Relaxed structures from a DFT study of MeCHO adsorbed on hydroxylated anatase TiO2(001), with 4.7 terminal OH per nm²

They can include metastable forms and reference structures, such as a clean host or a free molecule. Learned potentials proposed many of the starting structures, and made any amorphous part.

A slab (C2H16O79Ti36), relaxed in r2SCAN+rVV10 with the first 63 atoms held:
133
Lattice="11.3252 0 0 0 11.3252 0 0 0 33" pbc="T T F"
H 8.209 0.358 5
H 1.219 0.565 5.51
H 5.074 3.08 5.616
O 7.602 0.597 5.709
H 11.316 2.146 5.725
O 0.296 0.587 5.818
O 3.492 0.589 5.821
H 3.692 1.567 5.768
H 7.426 2.144 5.76
O 11.254 3.138 5.788
O 4.137 3.077 5.883
O 7.269 3.125 5.881
O 0.017 5.879 6.621
O 3.733 5.895 6.627
O 7.56 5.909 6.598
O 11.28 9.149 6.622
O 3.805 9.166 6.598
O 7.571 9.197 6.658
Ti 11.31 4.165 7.205
Ti 3.755 10.856 7.22
Ti 7.536 10.867 7.233
Ti 3.772 4.221 7.28
Ti 7.527 4.213 7.252
Ti 11.322 10.812 7.269
Ti -0.001 7.499 7.414
Ti 3.772 7.538 7.405
Ti 7.549 7.511 7.417
O 9.453 11.131 7.65
O 5.666 11.151 7.643
O 1.909 3.917 7.657
O 9.411 4.004 7.693
O 5.644 4.198 7.778
O 5.663 7.532 7.775
O 9.434 7.519 7.785
O 1.884 7.566 7.78
O 1.871 10.9 7.752
O 3.765 3.738 9.233
O 7.541 3.722 9.218
O 11.323 3.737 9.187
O 7.551 11.246 9.197
O 11.315 11.25 9.237
O 3.781 11.277 9.204
O 3.774 7.502 9.328
O 7.546 7.479 9.333
O 11.324 7.494 9.337
Ti 1.874 3.714 9.639
Ti 9.431 3.734 9.633
Ti 5.655 11.305 9.639
Ti 9.438 11.298 9.65
Ti 5.659 3.75 9.663
Ti 1.887 7.501 9.727
Ti 5.658 7.518 9.728
Ti 9.437 7.51 9.728
Ti 1.89 11.271 9.658
O 1.877 1.839 10.058
O 5.665 1.846 10.059
O 9.434 1.844 10.06
O 1.883 5.615 10.093
O 5.657 5.631 10.125
O 9.435 5.617 10.103
O 1.894 9.389 10.119
O 5.66 9.404 10.093
O 9.427 9.398 10.096
O 5.669 11.296 11.633
O 9.425 11.289 11.627
O 1.875 3.722 11.672
O 5.618 3.723 11.675
O 9.453 3.721 11.675
O 1.878 7.514 11.669
O 5.684 7.514 11.704
O 9.425 7.505 11.692
O 1.893 11.29 11.656
Ti 1.906 9.413 12.04
Ti 9.421 9.409 12.032
Ti 5.638 1.849 12.092
Ti 1.887 1.859 12.097
Ti 9.422 1.852 12.079
Ti 1.872 5.615 12.091
Ti 5.646 5.59 12.111
Ti 9.433 5.591 12.12
Ti 5.709 9.415 12.055
O 0.006 9.398 12.429
O 3.795 9.405 12.433
O 3.752 1.798 12.542
O 7.539 1.837 12.482
O 11.321 1.783 12.517
O 3.758 5.644 12.513
O 7.532 5.561 12.545
O 11.317 5.609 12.54
O 7.569 9.403 12.48
O 5.662 1.743 14.045
O 9.418 1.66 14.034
O 1.881 6.033 13.996
O 1.901 9.404 13.999
O 5.689 9.459 13.997
O 9.447 9.452 13.978
O 1.856 1.768 14.103
O 5.602 5.678 14.099
O 9.443 5.825 14.072
Ti 0.028 9.426 14.331
Ti 3.82 9.432 14.337
Ti 0.004 1.447 14.476
Ti 7.534 1.463 14.459
Ti 7.517 5.957 14.509
Ti 0 6.104 14.508
Ti 3.761 6.089 14.481
Ti 7.614 9.393 14.456
Ti 3.775 1.466 14.551
O 7.401 7.664 14.982
O 7.424 11.151 15.029
O 3.835 7.769 15.102
O 0.008 11.097 15.089
O 3.77 11.086 15.115
O 11.267 7.804 15.158
O 11.065 2.557 15.947
O 3.392 4.996 15.922
O 0.242 5.074 15.939
O 3.856 2.452 16.012
O 7.653 2.458 16.045
H 0.082 4.086 15.995
O 7.599 5.04 16.022
H 3.766 3.442 16.063
H 7.642 4.052 16.109
H 2.448 5.003 16.164
H 10.156 2.532 16.28
O 8.663 9.396 16.499
H 7.035 2.177 16.73
H 8.764 7.41 16.795
C 9.084 8.419 17.099
H 10.912 7.929 17.984
C 10.024 8.518 18.235
H 10.291 9.55 18.451
H 9.579 8.037 19.111

A slab (C2H16O79Ti36), relaxed in r2SCAN+rVV10 with the first 63 atoms held:
133
Lattice="11.3252 0 0 0 11.3252 0 0 0 33" pbc="T T F"
H 8.209 0.358 5
H 1.219 0.565 5.51
H 5.074 3.08 5.616
O 7.602 0.597 5.709
H 11.316 2.146 5.725
O 0.296 0.587 5.818
O 3.492 0.589 5.821
H 3.692 1.567 5.768
H 7.426 2.144 5.76
O 11.254 3.138 5.788
O 4.137 3.077 5.883
O 7.269 3.125 5.881
O 0.017 5.879 6.621
O 3.733 5.895 6.627
O 7.56 5.909 6.598
O 11.28 9.149 6.622
O 3.805 9.166 6.598
O 7.571 9.197 6.658
Ti 11.31 4.165 7.205
Ti 3.755 10.856 7.22
Ti 7.536 10.867 7.233
Ti 3.772 4.221 7.28
Ti 7.527 4.213 7.252
Ti 11.322 10.812 7.269
Ti -0.001 7.499 7.414
Ti 3.772 7.538 7.405
Ti 7.549 7.511 7.417
O 9.453 11.131 7.65
O 5.666 11.151 7.643
O 1.909 3.917 7.657
O 9.411 4.004 7.693
O 5.644 4.198 7.778
O 5.663 7.532 7.775
O 9.434 7.519 7.785
O 1.884 7.566 7.78
O 1.871 10.9 7.752
O 3.765 3.738 9.233
O 7.541 3.722 9.218
O 11.323 3.737 9.187
O 7.551 11.246 9.197
O 11.315 11.25 9.237
O 3.781 11.277 9.204
O 3.774 7.502 9.328
O 7.546 7.479 9.333
O 11.324 7.494 9.337
Ti 1.874 3.714 9.639
Ti 9.431 3.734 9.633
Ti 5.655 11.305 9.639
Ti 9.438 11.298 9.65
Ti 5.659 3.75 9.663
Ti 1.887 7.501 9.727
Ti 5.658 7.518 9.728
Ti 9.437 7.51 9.728
Ti 1.89 11.271 9.658
O 1.877 1.839 10.058
O 5.665 1.846 10.059
O 9.434 1.844 10.06
O 1.883 5.615 10.093
O 5.657 5.631 10.125
O 9.435 5.617 10.103
O 1.894 9.389 10.119
O 5.66 9.404 10.093
O 9.427 9.398 10.096
O 5.647 11.285 11.601
O 9.441 11.297 11.638
O 1.87 3.723 11.672
O 5.669 3.723 11.694
O 9.428 3.725 11.68
O 1.883 7.511 11.673
O 5.657 7.517 11.698
O 9.429 7.509 11.687
O 1.884 11.294 11.656
Ti 1.882 9.413 12.041
Ti 5.655 9.408 12.031
Ti 9.431 9.415 12.03
Ti 5.655 1.825 12.077
Ti 1.883 1.859 12.107
Ti 9.438 1.864 12.101
Ti 1.876 5.61 12.097
Ti 5.663 5.587 12.122
Ti 9.432 5.601 12.126
O 3.769 9.418 12.436
O 7.543 9.417 12.423
O 11.32 9.394 12.429
O 7.553 1.816 12.511
O 3.767 1.851 12.529
O 3.774 5.62 12.528
O 11.319 5.603 12.543
O 11.317 1.823 12.552
O 7.538 5.626 12.574
O 5.668 1.386 13.959
O 1.892 6.01 14
O 1.878 9.41 13.994
O 9.431 9.408 13.974
O 5.659 9.46 13.982
O 1.894 1.681 14.084
O 9.41 1.689 14.096
O 5.63 5.782 14.113
O 9.445 5.864 14.072
Ti 7.544 9.4 14.345
Ti 11.316 9.402 14.349
Ti 3.77 9.425 14.355
Ti 0.008 1.426 14.53
Ti 3.793 1.404 14.503
Ti 7.542 1.374 14.469
Ti 0.006 6.088 14.517
Ti 3.768 6.093 14.482
Ti 7.552 6.059 14.55
O 3.804 7.769 15.118
O 7.526 7.767 15.131
O 7.595 11.043 15.143
O 11.297 11.073 15.116
O 11.303 7.784 15.155
O 3.733 11.05 15.164
O 4.128 2.5 15.87
O 7.12 2.515 15.865
H 3.878 3.468 15.946
O 0.216 5.019 15.915
O 3.435 4.964 15.911
O 11.321 2.487 15.995
H 0.144 4.015 15.96
H 7.444 4.046 15.961
O 7.587 5.035 15.99
H 6.159 2.508 16.054
H 2.503 4.968 16.189
H 10.743 2.279 16.798
H 9.408 4.111 17.47
O 9.706 2.185 17.976
C 9.114 3.245 18.09
H 7.148 3.885 18.489
C 7.996 3.463 19.035
H 7.719 2.546 19.548
H 8.295 4.23 19.757

A slab (C2H16O79Ti36), relaxed in r2SCAN+rVV10 with the first 63 atoms held:
133
Lattice="11.3252 0 0 0 11.3252 0 0 0 33" pbc="T T F"
H 8.209 0.358 5
H 1.219 0.565 5.51
H 5.074 3.08 5.616
O 7.602 0.597 5.709
H 11.316 2.146 5.725
O 0.296 0.587 5.818
O 3.492 0.589 5.821
H 3.692 1.567 5.768
H 7.426 2.144 5.76
O 11.254 3.138 5.788
O 4.137 3.077 5.883
O 7.269 3.125 5.881
O 0.017 5.879 6.621
O 3.733 5.895 6.627
O 7.56 5.909 6.598
O 11.28 9.149 6.622
O 3.805 9.166 6.598
O 7.571 9.197 6.658
Ti 11.31 4.165 7.205
Ti 3.755 10.856 7.22
Ti 7.536 10.867 7.233
Ti 3.772 4.221 7.28
Ti 7.527 4.213 7.252
Ti 11.322 10.812 7.269
Ti -0.001 7.499 7.414
Ti 3.772 7.538 7.405
Ti 7.549 7.511 7.417
O 9.453 11.131 7.65
O 5.666 11.151 7.643
O 1.909 3.917 7.657
O 9.411 4.004 7.693
O 5.644 4.198 7.778
O 5.663 7.532 7.775
O 9.434 7.519 7.785
O 1.884 7.566 7.78
O 1.871 10.9 7.752
O 3.765 3.738 9.233
O 7.541 3.722 9.218
O 11.323 3.737 9.187
O 7.551 11.246 9.197
O 11.315 11.25 9.237
O 3.781 11.277 9.204
O 3.774 7.502 9.328
O 7.546 7.479 9.333
O 11.324 7.494 9.337
Ti 1.874 3.714 9.639
Ti 9.431 3.734 9.633
Ti 5.655 11.305 9.639
Ti 9.438 11.298 9.65
Ti 5.659 3.75 9.663
Ti 1.887 7.501 9.727
Ti 5.658 7.518 9.728
Ti 9.437 7.51 9.728
Ti 1.89 11.271 9.658
O 1.877 1.839 10.058
O 5.665 1.846 10.059
O 9.434 1.844 10.06
O 1.883 5.615 10.093
O 5.657 5.631 10.125
O 9.435 5.617 10.103
O 1.894 9.389 10.119
O 5.66 9.404 10.093
O 9.427 9.398 10.096
O 5.634 11.287 11.609
O 9.46 11.294 11.643
O 1.893 3.721 11.665
O 5.662 3.719 11.695
O 9.386 3.724 11.663
O 1.878 7.511 11.666
O 5.661 7.519 11.7
O 9.46 7.504 11.695
O 1.876 11.295 11.661
Ti 1.873 9.413 12.044
Ti 5.677 9.41 12.032
Ti 5.635 1.829 12.08
Ti 1.875 1.865 12.096
Ti 9.405 1.868 12.077
Ti 1.881 5.616 12.088
Ti 5.668 5.591 12.121
Ti 9.426 5.596 12.122
Ti 9.489 9.411 12.055
O 3.781 9.401 12.434
O 7.57 9.407 12.42
O 3.747 1.822 12.541
O 7.527 1.772 12.486
O 11.3 1.849 12.506
O 3.777 5.62 12.522
O 11.321 5.554 12.521
O 0.022 9.385 12.488
O 7.534 5.643 12.563
O 5.651 1.497 14.002
O 1.893 6.054 13.972
O 1.901 9.395 13.994
O 9.461 9.407 13.995
O 5.68 9.495 13.983
O 1.856 1.761 14.104
O 9.379 1.831 14.072
O 9.441 5.739 14.072
O 5.629 5.759 14.114
Ti 3.809 9.417 14.339
Ti 7.595 9.4 14.326
Ti 3.767 1.423 14.521
Ti 7.532 1.403 14.463
Ti 11.289 1.522 14.461
Ti 0.002 6.012 14.486
Ti 3.766 6.089 14.47
Ti 0.066 9.386 14.469
Ti 7.552 6.036 14.558
O 11.169 11.184 14.94
O 11.186 7.691 15.068
O 3.836 7.774 15.111
O 7.537 7.758 15.097
O 7.616 11.071 15.105
O 3.7 11.059 15.163
O 7.239 2.492 15.934
O 0.348 4.973 15.895
O 3.374 4.952 15.87
O 3.994 2.457 15.951
H 3.805 3.44 15.993
H 0.165 3.998 16.029
O 7.582 5.059 16.022
O 11.194 2.473 16.077
H 7.532 4.068 16.064
H 2.418 4.946 16.078
H 6.313 2.473 16.23
O 1.099 9.477 16.503
H 10.376 2.391 16.58
H 1.257 0.141 16.761
C 1.547 10.453 17.085
H 3.38 10.916 17.977
C 2.478 10.349 18.227
H 2.72 9.315 18.458
H 2.038 10.85 19.095

A slab (C2H16O79Ti36), relaxed in r2SCAN+rVV10 with the first 63 atoms held:
133
Lattice="11.3252 0 0 0 11.3252 0 0 0 33" pbc="T T F"
H 8.209 0.358 5
H 1.219 0.565 5.51
H 5.074 3.08 5.616
O 7.602 0.597 5.709
H 11.316 2.146 5.725
O 0.296 0.587 5.818
O 3.492 0.589 5.821
H 3.692 1.567 5.768
H 7.426 2.144 5.76
O 11.254 3.138 5.788
O 4.137 3.077 5.883
O 7.269 3.125 5.881
O 0.017 5.879 6.621
O 3.733 5.895 6.627
O 7.56 5.909 6.598
O 11.28 9.149 6.622
O 3.805 9.166 6.598
O 7.571 9.197 6.658
Ti 11.31 4.165 7.205
Ti 3.755 10.856 7.22
Ti 7.536 10.867 7.233
Ti 3.772 4.221 7.28
Ti 7.527 4.213 7.252
Ti 11.322 10.812 7.269
Ti -0.001 7.499 7.414
Ti 3.772 7.538 7.405
Ti 7.549 7.511 7.417
O 9.453 11.131 7.65
O 5.666 11.151 7.643
O 1.909 3.917 7.657
O 9.411 4.004 7.693
O 5.644 4.198 7.778
O 5.663 7.532 7.775
O 9.434 7.519 7.785
O 1.884 7.566 7.78
O 1.871 10.9 7.752
O 3.765 3.738 9.233
O 7.541 3.722 9.218
O 11.323 3.737 9.187
O 7.551 11.246 9.197
O 11.315 11.25 9.237
O 3.781 11.277 9.204
O 3.774 7.502 9.328
O 7.546 7.479 9.333
O 11.324 7.494 9.337
Ti 1.874 3.714 9.639
Ti 9.431 3.734 9.633
Ti 5.655 11.305 9.639
Ti 9.438 11.298 9.65
Ti 5.659 3.75 9.663
Ti 1.887 7.501 9.727
Ti 5.658 7.518 9.728
Ti 9.437 7.51 9.728
Ti 1.89 11.271 9.658
O 1.877 1.839 10.058
O 5.665 1.846 10.059
O 9.434 1.844 10.06
O 1.883 5.615 10.093
O 5.657 5.631 10.125
O 9.435 5.617 10.103
O 1.894 9.389 10.119
O 5.66 9.404 10.093
O 9.427 9.398 10.096
O 5.651 11.287 11.606
O 9.444 11.297 11.637
O 1.873 3.72 11.675
O 5.669 3.722 11.693
O 9.425 3.725 11.679
O 1.884 7.51 11.672
O 5.661 7.516 11.699
O 9.431 7.51 11.686
O 1.881 11.292 11.653
Ti 1.883 9.41 12.039
Ti 5.662 9.409 12.029
Ti 9.435 9.416 12.029
Ti 5.659 1.831 12.079
Ti 1.878 1.854 12.111
Ti 9.436 1.866 12.096
Ti 1.875 5.607 12.097
Ti 5.668 5.589 12.125
Ti 9.431 5.602 12.125
O 3.772 9.409 12.432
O 7.548 9.411 12.423
O 11.323 9.389 12.43
O 3.768 1.842 12.527
O 7.554 1.813 12.515
O 3.775 5.615 12.532
O 11.319 5.598 12.539
O 11.313 1.828 12.554
O 7.539 5.619 12.575
O 5.667 1.436 13.979
O 1.891 6.025 13.995
O 1.885 9.419 13.993
O 9.436 9.439 13.977
O 5.661 9.465 13.978
O 1.891 1.644 14.079
O 9.412 1.693 14.095
O 5.631 5.784 14.116
O 9.448 5.886 14.062
Ti 3.775 9.412 14.348
Ti 7.548 9.405 14.346
Ti 11.32 9.411 14.351
Ti 3.79 1.391 14.493
Ti 7.544 1.386 14.484
Ti 11.312 1.43 14.538
Ti 0.003 6.1 14.511
Ti 3.768 6.084 14.479
Ti 7.556 6.059 14.56
O 3.806 7.766 15.119
O 7.526 7.779 15.129
O 0.009 11.078 15.14
O 7.579 11.051 15.147
O 11.309 7.802 15.157
O 3.744 11.041 15.173
O 4.029 2.446 15.915
O 7.179 2.513 15.892
O 3.423 4.938 15.891
O 0.197 5.026 15.896
O 0 2.483 16.005
H 3.827 3.428 15.968
H 0.043 4.037 15.976
O 7.62 5.057 15.997
H 6.236 2.529 16.134
H 7.561 4.067 16.057
H 2.491 4.952 16.171
H 0.509 2.261 16.849
H 2.036 0.41 16.9
C 2.222 1.023 17.801
H 4.261 0.586 18.017
O 1.496 1.968 18.052
C 3.366 0.608 18.644
H 3.205 10.904 18.981
H 3.501 1.273 19.493

A slab (C2H16O79Ti36), relaxed in r2SCAN+rVV10 with the first 63 atoms held:
133
Lattice="11.3252 0 0 0 11.3252 0 0 0 33" pbc="T T F"
H 8.209 0.358 5
H 1.219 0.565 5.51
H 5.074 3.08 5.616
O 7.602 0.597 5.709
H 11.316 2.146 5.725
O 0.296 0.587 5.818
O 3.492 0.589 5.821
H 3.692 1.567 5.768
H 7.426 2.144 5.76
O 11.254 3.138 5.788
O 4.137 3.077 5.883
O 7.269 3.125 5.881
O 0.017 5.879 6.621
O 3.733 5.895 6.627
O 7.56 5.909 6.598
O 11.28 9.149 6.622
O 3.805 9.166 6.598
O 7.571 9.197 6.658
Ti 11.31 4.165 7.205
Ti 3.755 10.856 7.22
Ti 7.536 10.867 7.233
Ti 3.772 4.221 7.28
Ti 7.527 4.213 7.252
Ti 11.322 10.812 7.269
Ti -0.001 7.499 7.414
Ti 3.772 7.538 7.405
Ti 7.549 7.511 7.417
O 9.453 11.131 7.65
O 5.666 11.151 7.643
O 1.909 3.917 7.657
O 9.411 4.004 7.693
O 5.644 4.198 7.778
O 5.663 7.532 7.775
O 9.434 7.519 7.785
O 1.884 7.566 7.78
O 1.871 10.9 7.752
O 3.765 3.738 9.233
O 7.541 3.722 9.218
O 11.323 3.737 9.187
O 7.551 11.246 9.197
O 11.315 11.25 9.237
O 3.781 11.277 9.204
O 3.774 7.502 9.328
O 7.546 7.479 9.333
O 11.324 7.494 9.337
Ti 1.874 3.714 9.639
Ti 9.431 3.734 9.633
Ti 5.655 11.305 9.639
Ti 9.438 11.298 9.65
Ti 5.659 3.75 9.663
Ti 1.887 7.501 9.727
Ti 5.658 7.518 9.728
Ti 9.437 7.51 9.728
Ti 1.89 11.271 9.658
O 1.877 1.839 10.058
O 5.665 1.846 10.059
O 9.434 1.844 10.06
O 1.883 5.615 10.093
O 5.657 5.631 10.125
O 9.435 5.617 10.103
O 1.894 9.389 10.119
O 5.66 9.404 10.093
O 9.427 9.398 10.096
O 5.633 11.282 11.599
O 9.432 11.297 11.638
O 1.874 3.723 11.671
O 5.671 3.723 11.695
O 9.422 3.725 11.68
O 1.895 7.515 11.661
O 5.661 7.512 11.701
O 9.435 7.506 11.688
O 1.88 11.297 11.661
Ti 1.883 9.416 12.04
Ti 5.652 9.407 12.032
Ti 9.431 9.415 12.029
Ti 5.634 1.823 12.075
Ti 1.861 1.863 12.116
Ti 9.425 1.862 12.105
Ti 1.891 5.614 12.083
Ti 5.677 5.585 12.129
Ti 9.461 5.598 12.121
O 3.769 9.409 12.441
O 7.54 9.41 12.423
O 11.321 9.396 12.423
O 7.53 1.809 12.504
O 3.746 1.851 12.535
O 0.014 5.596 12.515
O 3.792 5.605 12.538
O 11.299 1.827 12.555
O 7.56 5.622 12.588
O 5.643 1.361 13.951
O 1.906 6.122 13.958
O 1.879 9.403 13.994
O 9.428 9.423 13.968
O 5.661 9.452 13.984
O 1.87 1.722 14.11
O 9.377 1.691 14.092
O 5.654 5.761 14.134
O 9.492 5.863 14.084
Ti 7.544 9.381 14.344
Ti 11.316 9.43 14.345
Ti 3.769 9.415 14.363
Ti 3.768 1.401 14.506
Ti 7.508 1.355 14.457
Ti 7.582 6.026 14.546
Ti 0.048 6.141 14.495
Ti 3.778 6.091 14.483
Ti 11.305 1.463 14.559
O 7.55 7.735 15.119
O 3.829 7.767 15.136
O 7.587 11.027 15.141
O 11.292 11.092 15.111
O 11.28 7.824 15.161
O 3.715 11.047 15.164
O 3.343 4.93 15.839
O 4.13 2.49 15.875
O 7.064 2.481 15.858
H 3.851 3.451 15.939
H 7.384 3.982 15.931
O 0.435 5.08 15.868
H 2.382 4.903 16.037
O 7.7 4.935 15.96
O 11.097 2.401 16.06
H 6.105 2.46 16.066
H 11.12 4.665 16.515
H 9.172 4.204 16.87
H 9.308 2.023 16.977
C 10.247 2.553 17.177
O 9.971 3.929 17.364
H 11.211 0.982 18.259
C 10.945 2.028 18.405
H 0.528 2.607 18.579
H 10.29 2.119 19.271

A slab (C2H16O79Ti36), relaxed in r2SCAN+rVV10 with the first 63 atoms held:
133
Lattice="11.3252 0 0 0 11.3252 0 0 0 33" pbc="T T F"
H 8.209 0.358 5
H 1.219 0.565 5.51
H 5.074 3.08 5.616
O 7.602 0.597 5.709
H 11.316 2.146 5.725
O 0.296 0.587 5.818
O 3.492 0.589 5.821
H 3.692 1.567 5.768
H 7.426 2.144 5.76
O 11.254 3.138 5.788
O 4.137 3.077 5.883
O 7.269 3.125 5.881
O 0.017 5.879 6.621
O 3.733 5.895 6.627
O 7.56 5.909 6.598
O 11.28 9.149 6.622
O 3.805 9.166 6.598
O 7.571 9.197 6.658
Ti 11.31 4.165 7.205
Ti 3.755 10.856 7.22
Ti 7.536 10.867 7.233
Ti 3.772 4.221 7.28
Ti 7.527 4.213 7.252
Ti 11.322 10.812 7.269
Ti -0.001 7.499 7.414
Ti 3.772 7.538 7.405
Ti 7.549 7.511 7.417
O 9.453 11.131 7.65
O 5.666 11.151 7.643
O 1.909 3.917 7.657
O 9.411 4.004 7.693
O 5.644 4.198 7.778
O 5.663 7.532 7.775
O 9.434 7.519 7.785
O 1.884 7.566 7.78
O 1.871 10.9 7.752
O 3.765 3.738 9.233
O 7.541 3.722 9.218
O 11.323 3.737 9.187
O 7.551 11.246 9.197
O 11.315 11.25 9.237
O 3.781 11.277 9.204
O 3.774 7.502 9.328
O 7.546 7.479 9.333
O 11.324 7.494 9.337
Ti 1.874 3.714 9.639
Ti 9.431 3.734 9.633
Ti 5.655 11.305 9.639
Ti 9.438 11.298 9.65
Ti 5.659 3.75 9.663
Ti 1.887 7.501 9.727
Ti 5.658 7.518 9.728
Ti 9.437 7.51 9.728
Ti 1.89 11.271 9.658
O 1.877 1.839 10.058
O 5.665 1.846 10.059
O 9.434 1.844 10.06
O 1.883 5.615 10.093
O 5.657 5.631 10.125
O 9.435 5.617 10.103
O 1.894 9.389 10.119
O 5.66 9.404 10.093
O 9.427 9.398 10.096
O 5.658 11.301 11.627
O 9.432 11.282 11.606
O 1.886 3.728 11.671
O 5.65 3.731 11.691
O 9.432 3.725 11.683
O 1.874 7.507 11.682
O 5.67 7.523 11.694
O 9.426 7.507 11.695
O 1.886 11.294 11.654
Ti 1.88 9.413 12.039
Ti 5.66 9.42 12.029
Ti 9.432 9.404 12.029
Ti 5.66 1.848 12.109
Ti 9.433 1.834 12.075
Ti 1.889 1.859 12.103
Ti 1.872 5.606 12.106
Ti 5.661 5.599 12.114
Ti 9.432 5.582 12.127
O 3.772 9.435 12.423
O 7.547 9.448 12.429
O 11.317 9.417 12.429
O 0.001 1.833 12.506
O 7.549 1.852 12.521
O 3.774 5.655 12.524
O 3.767 1.837 12.553
O 7.538 5.632 12.566
O 11.315 5.619 12.558
O 9.446 1.391 13.959
O 5.68 1.598 14.048
O 1.899 5.895 14.042
O 1.883 9.38 13.984
O 5.659 9.41 13.978
O 9.431 9.411 13.984
O 1.855 1.683 14.082
O 5.633 5.784 14.111
O 9.428 5.768 14.106
Ti 3.77 9.434 14.338
Ti 7.544 9.412 14.347
Ti 11.319 9.387 14.35
Ti 3.779 1.437 14.534
Ti 7.565 1.381 14.487
Ti 11.317 1.373 14.465
Ti 0.001 6.048 14.548
Ti 7.547 6.048 14.546
Ti 3.773 6.101 14.481
O 7.55 7.73 15.097
O 11.303 7.75 15.139
O 3.779 7.764 15.096
O 0.034 11.033 15.132
O 3.751 11.056 15.133
O 7.531 11.022 15.162
O 7.833 2.492 15.845
O 3.831 2.479 15.943
O 10.934 2.524 15.852
H 7.69 3.481 15.916
H 3.792 3.469 16.021
H 0.027 4.051 16.022
O 0.176 5.037 15.996
O 7.49 5.016 16.048
O 3.591 5.054 16.031
H 9.988 2.52 16.09
H 2.703 5.118 16.417
H 5.141 5.598 17.086
C 7.036 5.295 17.404
O 5.914 6.103 17.388
H 8.317 6.97 17.693
H 6.814 4.304 17.821
H 9.059 5.409 18.105
C 8.141 5.994 18.149
H 7.849 6.137 19.189
